Computed properties of TlLiMgF4 (P4/mmm)

TlLiMgF4 was built from CsLiMgF4 (P4/mmm; itself a randomly generated crystal) by replacing Cs by Tl.

Method
We optimised the atoms and lattice with plane-wave PBEsol in VASP, keeping the symmetry. We then ran G0W0@PBE (VASP) on the result. For comparison we relaxed it with the machine-learned potential PET-MAD-S 1.6 and r2SCAN (VASP).

Computing times, on virtual CPUs of a shared server
Method | k-points | One run
PBEsol (VASP) | 7×7×4 | not given
r2SCAN (VASP) | 7×7×4 | not given
PBE0@PBE (GPAW) | 4×4×2 | 59 s on 2 CPUs
G0W0@PBE (VASP) | 3×3×2 | not given
PET-MAD-S 1.6 | n/a | under 1 s on 1 CPU
One run is the wall time to compute the 7-atom cell from scratch, at fixed geometry with those k-points, plus any analysis of its bands, orbitals and charges, which differs between methods.

A machine-learned potential finds that this structure, once disturbed, distorts and gains at least 91 meV per atom. The G0W0@PBE k-mesh misses a band edge, which was reached by a step of 0.28 eV along the PBEsol bands. Spin-orbit coupling is left out of the properties listed below, though the crystal holds Tl.

Structure
Tetragonal, P4/mmm (No. 123), with a = 3.874 Å, c = 6.739 Å
Li 1c (1/2, 1/2, 0)
F 2f (0, 1/2, 0), 2g (0, 0, 0.289)
Mg 1a (0, 0, 0)
Tl 1d (1/2, 1/2, 1/2)

Mg has 6 F at 1.94 to 1.95 Å.

Properties
Property | PBEsol | G0W0@PBE | PET-MAD-S 1.6 | r2SCAN
Band gap (eV) | 3.38 | 5.95 | n/a | 3.92
Formation energy (eV/atom) | −2.681 | n/a | −2.935 | n/a
Volume per atom (Å³) | 14.45 | n/a | 14.54 | 14.36
Harmonic-mean electron mass (m_e) | 0.616 | n/a | n/a | 0.641
Harmonic-mean hole mass (m_e) | 1.48 | n/a | n/a | 1.54
Highest TO phonon at Γ (cm⁻¹) | 580 | n/a | 584 | n/a

In PBEsol the gap is indirect; the valence edge is mainly F p and Tl s; the conduction edge is mainly Tl p.

Stability
At 0 K, PBEsol finds it unstable against strain.